Computed properties of MgCu2In2S5 (Cc)

MgCu2In2S5 was derived from MgCu2In2S5 (Cm; itself a constructed crystal) by rearranging the Mg and In atoms into a pattern of space group Cc.

VASP relaxed the cell in r2SCAN, with PBE PAW potentials (Mg, S, Cu, In_d), a 500 eV cutoff, Gaussian smearing of 0.02 eV. That geometry also served for the hybrid HSE06 (VASP).

Computing times, on virtual CPUs of a shared AMD EPYC server
Method | k-points | One run
r2SCAN (VASP) | 4×4×2 | not given
r2SCAN (GPAW) | 4×4×2 | 20 min on 8 CPUs
MS1 (VASP) | 4×4×2 | not given
CAM-B3LYP (VASP) | 2×2×1 | not given
HSE06 (VASP) | 2×2×1 | not given
One run is the wall time to compute the 20-atom cell from scratch, at fixed geometry with those k-points, plus any analysis of its bands, orbitals and charges, which differs between methods.

The formation energy's elemental references include the S8 molecule.

data_MgCu2In2S5
_symmetry_space_group_name_H-M 'Cc'
_symmetry_Int_Tables_number 9
_cell_length_a 6.785
_cell_length_b 19.73
_cell_length_c 6.784
_cell_angle_alpha 90
_cell_angle_beta 108.82
_cell_angle_gamma 90
loop_
_atom_site_label
_atom_site_fract_x
_atom_site_fract_y
_atom_site_fract_z
Mg1 0.334 0.4469 0.0044
In1 0.3462 0.0539 0.0088
S1 0.2289 0.2497 0.6165
S2 0.2292 0.5537 0.125
S3 0.2192 0.055 0.6188
S4 0.2057 0.3504 0.1419
S5 0.2012 0.1511 0.143
Cu1 0.3416 0.6518 0.0003
Cu2 0.3487 0.1525 0.5018
In2 0.3406 0.252 0.0047

At 0 K, the machine-learned potential PET-OMat-S finds no imaginary vibration in a supercell of 80 atoms.

Property | r2SCAN | HSE06
Band gap (eV) | 0.52 | 1.40
Formation energy (eV/atom) | −0.834 | n/a
Volume per atom (Å³) | 21.49 | n/a
Harmonic-mean electron mass (m_e) | 0.142 | n/a

In r2SCAN the gap is nearly direct in this ordered cell; the valence edge is mainly Cu d and S p; the conduction edge is mainly S s and In s. CAM-B3LYP typically makes a semiconductor's gap 2.5 eV too wide. The hybrid CAM-B3LYP in the program VASP disagrees on the band gap, giving 4.20 eV. Local-orbital PBEsol in the program GPAW disagrees on the band gap, giving 0.08 eV.